Relaxed structures: I41/amd Sn(101) on Pm-3n V3Sb(111)

4 cells of Sn(101) on 2 of V3Sb(111), with [10-1] along [10-1]; the film is strained by +4.2% and +2.8% in the plane and −3.1% along its normal. The learned potential PET-MAD placed the film on the substrate, for up to three pairs of terminations. DFT then relaxed up to 6 Å on each side of the interface, with the rest of the substrate held and the rest of the film rigid, and the same atoms of each slab alone.

The interface (Sb18Sn40V54), relaxed in r2SCAN+rVV10:
112
Lattice="6.9276 0 0 0 11.999 0 0 0 38.4" pbc="T T F"
Sb 3.454 5.998 6.873
Sb 6.918 11.997 6.873
V 4.262 0.619 7.793
V 1.866 1.989 7.791
V 4.249 3.381 7.79
V 0.798 6.619 7.793
V 5.33 7.989 7.791
V 0.785 9.38 7.79
Sb 6.923 3.997 8.234
Sb 3.459 9.997 8.234
V 1.748 0.09 9.028
V 5.973 1.474 9.034
V 2.664 4.438 9.03
V 5.212 6.09 9.028
V 2.51 7.473 9.034
V 6.128 10.437 9.03
Sb 3.462 1.999 9.924
Sb 6.925 7.999 9.924
V 0.851 2.523 10.454
V 5.219 3.999 10.454
V 0.851 5.478 10.452
V 4.314 8.523 10.454
V 1.755 9.999 10.454
V 4.314 11.477 10.452
Sb 6.927 -0.001 11.162
Sb 3.463 5.999 11.162
V 2.587 0.468 11.914
V 5.228 2.006 11.911
V 2.577 3.525 11.914
V 6.051 6.468 11.914
V 1.764 8.005 11.911
V 6.041 9.525 11.914
Sb 0 4 12.585
Sb 3.464 9.999 12.585
V 5.196 0 13.292
V 0.866 1.5 13.292
V 4.33 4.5 13.292
V 1.732 6 13.292
V 4.33 7.499 13.292
V 0.866 10.499 13.292
Sb 3.464 2.014 14.004
Sb 6.924 7.988 14.003
V 6.056 2.496 14.717
V 1.74 4.012 14.724
V 6.057 5.5 14.704
V 2.586 8.482 14.707
V 5.221 9.998 14.697
V 2.58 11.531 14.676
Sb 0.001 0.006 15.401
Sb 3.477 6 15.415
V 4.363 0.485 16.081
V 1.685 1.995 16.105
V 4.339 3.533 16.117
V 0.89 6.462 16.105
V 5.172 8.015 16.132
V 0.865 9.527 16.076
Sb 3.458 10.042 16.726
Sb 6.925 3.986 16.805
V 2.66 7.578 17.483
V 6.107 1.49 17.597
V 2.566 4.553 17.615
V 5.175 5.939 17.618
V 6.028 10.571 17.561
V 1.669 11.956 17.599
Sb 3.469 1.978 18.089
Sb 0.052 7.992 18.144
V 0.91 2.523 18.919
V 5.186 3.965 18.911
V 0.717 5.469 18.948
V 4.388 8.676 18.884
V 1.805 9.968 18.859
V 4.216 11.464 18.878
Sn 3.297 6.32 19.744
Sn 1.855 0.33 20.416
Sn 5.753 1.25 20.414
Sn 6.314 10.211 20.356
Sn 2.764 3.693 20.612
Sn 5.985 6.954 20.887
Sn 6.752 4.003 21.222
Sn 3.141 9.556 21.228
Sn 4.324 3.92 23.121
Sn 4.946 0.975 23.41
Sn 1.713 6.828 23.43
Sn 5.165 9.956 23.352
Sn 1.945 0.846 23.457
Sn 4.691 6.904 23.649
Sn 1.224 9.868 23.708
Sn 1.07 3.775 23.901
Sn 6.779 0.883 25.927
Sn 3.315 3.883 25.927
Sn 6.779 6.883 25.927
Sn 3.315 9.883 25.927
Sn 2.893 0.882 26.559
Sn 6.356 3.882 26.559
Sn 2.893 6.882 26.559
Sn 6.356 9.881 26.559
Sn 5.073 0.888 28.765
Sn 1.609 3.888 28.765
Sn 5.073 6.888 28.765
Sn 1.609 9.887 28.765
Sn 1.266 0.889 29.204
Sn 4.73 3.889 29.204
Sn 1.266 6.889 29.204
Sn 4.73 9.889 29.204
Sn 3.448 0.892 31.386
Sn 6.912 3.892 31.386
Sn 3.448 6.891 31.386
Sn 6.912 9.891 31.386
Sn 6.408 0.893 31.69
Sn 2.944 3.893 31.69
Sn 6.408 6.892 31.69
Sn 2.944 9.892 31.69

The strained slab of I41/amd Sn(101) alone (Sn40), relaxed in r2SCAN+rVV10:
40
Lattice="6.9276 0 0 0 11.999 0 0 0 24" pbc="T T F"
Sn 3.454 0.926 6.478
Sn 6.917 3.925 6.478
Sn 3.453 6.925 6.477
Sn 6.917 9.925 6.478
Sn 6.431 0.925 6.697
Sn 2.966 3.925 6.697
Sn 6.43 6.925 6.697
Sn 2.966 9.925 6.697
Sn 1.605 0.923 8.999
Sn 5.068 3.923 8.999
Sn 1.604 6.922 8.999
Sn 5.068 9.922 8.999
Sn 4.739 0.923 9.391
Sn 1.275 3.922 9.392
Sn 4.738 6.922 9.391
Sn 1.275 9.922 9.391
Sn 6.903 0.916 11.677
Sn 3.439 3.916 11.677
Sn 6.903 6.915 11.677
Sn 3.439 9.915 11.677
Sn 3.017 0.915 12.309
Sn 6.481 3.914 12.309
Sn 3.017 6.914 12.309
Sn 6.481 9.914 12.309
Sn 5.197 0.921 14.515
Sn 1.733 3.92 14.515
Sn 5.197 6.92 14.515
Sn 1.733 9.92 14.515
Sn 1.39 0.922 14.954
Sn 4.854 3.921 14.954
Sn 1.39 6.921 14.954
Sn 4.854 9.921 14.954
Sn 3.572 0.924 17.136
Sn 0.108 3.924 17.136
Sn 3.572 6.924 17.136
Sn 0.108 9.924 17.136
Sn 6.532 0.925 17.44
Sn 3.068 3.925 17.44
Sn 6.532 6.925 17.44
Sn 3.068 9.925 17.44

The interface (Sb18Sn40V54), relaxed in r2SCAN+rVV10:
112
Lattice="6.9276 0 0 0 11.999 0 0 0 38.4" pbc="T T F"
V 4.243 3.322 7.047
V 0.779 9.322 7.047
V 4.206 0.641 7.052
V 1.905 2 7.054
V 0.742 6.64 7.052
V 5.369 7.999 7.054
Sb 6.921 3.992 7.333
Sb 3.458 9.992 7.333
V 1.749 0.098 8.236
V 5.965 1.47 8.241
V 2.67 4.428 8.236
V 5.213 6.098 8.236
V 2.502 7.469 8.241
V 6.133 10.428 8.236
Sb 3.462 1.998 9.201
Sb 6.926 7.998 9.201
V 0.827 2.525 9.607
V 5.235 4.018 9.605
V 0.86 5.454 9.602
V 4.29 8.524 9.607
V 1.771 10.018 9.605
V 4.324 11.453 9.602
Sb 3.462 5.998 10.368
Sb 6.926 11.997 10.368
V 2.578 0.454 11.134
V 5.245 2.005 11.131
V 2.569 3.539 11.133
V 6.042 6.454 11.134
V 1.781 8.005 11.131
V 6.033 9.539 11.133
Sb 0 3.999 11.782
Sb 3.464 9.999 11.782
V 5.196 0 12.488
V 0.866 1.5 12.488
V 4.33 4.5 12.488
V 1.732 6 12.488
V 4.33 7.499 12.488
V 0.866 10.499 12.488
Sb 3.464 2 13.195
Sb 0 7.999 13.195
V 6.027 2.484 13.89
V 1.751 3.993 13.894
V 6.052 5.523 13.872
V 2.586 8.492 13.911
V 5.228 9.993 13.897
V 2.587 11.521 13.899
Sb 6.909 0.016 14.608
Sb 3.47 5.987 14.595
V 1.718 1.997 15.306
V 4.299 3.476 15.343
V 0.866 6.501 15.345
V 5.198 7.992 15.322
V 0.895 9.52 15.301
V 4.321 0.541 15.37
Sb 6.89 3.973 15.917
Sb 3.505 10.011 15.952
V 2.494 4.521 16.689
V 5.205 5.945 16.727
V 2.662 7.544 16.675
V 6.023 10.537 16.734
V 1.778 11.934 16.656
V 6.075 1.527 16.792
Sb 0.007 8.07 17.432
Sb 3.338 2.032 17.489
V 0.74 5.536 17.931
V 5.261 3.94 18.095
V 4.32 11.484 18.119
V 0.76 2.687 18.171
V 4.271 8.607 18.152
V 1.988 9.882 18.164
Sb 3.434 5.947 18.778
Sb 0.237 11.918 18.778
Sn 5.196 1.744 19.927
Sn 0.13 4.47 20.258
Sn 5.465 10.012 20.327
Sn 6.825 7.418 20.55
Sn 2.652 8.321 20.454
Sn 2.816 11.326 20.478
Sn 1.513 1.931 20.997
Sn 4.091 4.247 21.122
Sn 6.453 1.509 23.235
Sn 6.505 4.546 23.181
Sn 6.478 10.49 23.152
Sn 3.193 7.561 23.272
Sn 3.377 1.538 23.511
Sn 6.109 7.513 23.549
Sn 2.517 10.535 23.475
Sn 2.52 4.613 23.792
Sn 1.335 1.558 25.828
Sn 4.799 4.557 25.828
Sn 1.335 7.557 25.828
Sn 4.799 10.557 25.828
Sn 4.377 1.556 26.46
Sn 0.913 4.556 26.46
Sn 4.377 7.556 26.46
Sn 0.913 10.556 26.46
Sn 6.557 1.562 28.666
Sn 3.093 4.562 28.666
Sn 6.557 7.562 28.666
Sn 3.093 10.562 28.666
Sn 2.75 1.563 29.105
Sn 6.214 4.563 29.105
Sn 2.75 7.563 29.105
Sn 6.214 10.563 29.105
Sn 4.932 1.566 31.287
Sn 1.468 4.566 31.287
Sn 4.932 7.565 31.287
Sn 1.468 10.565 31.287
Sn 0.964 1.567 31.592
Sn 4.428 4.567 31.592
Sn 0.964 7.567 31.592
Sn 4.428 10.566 31.592
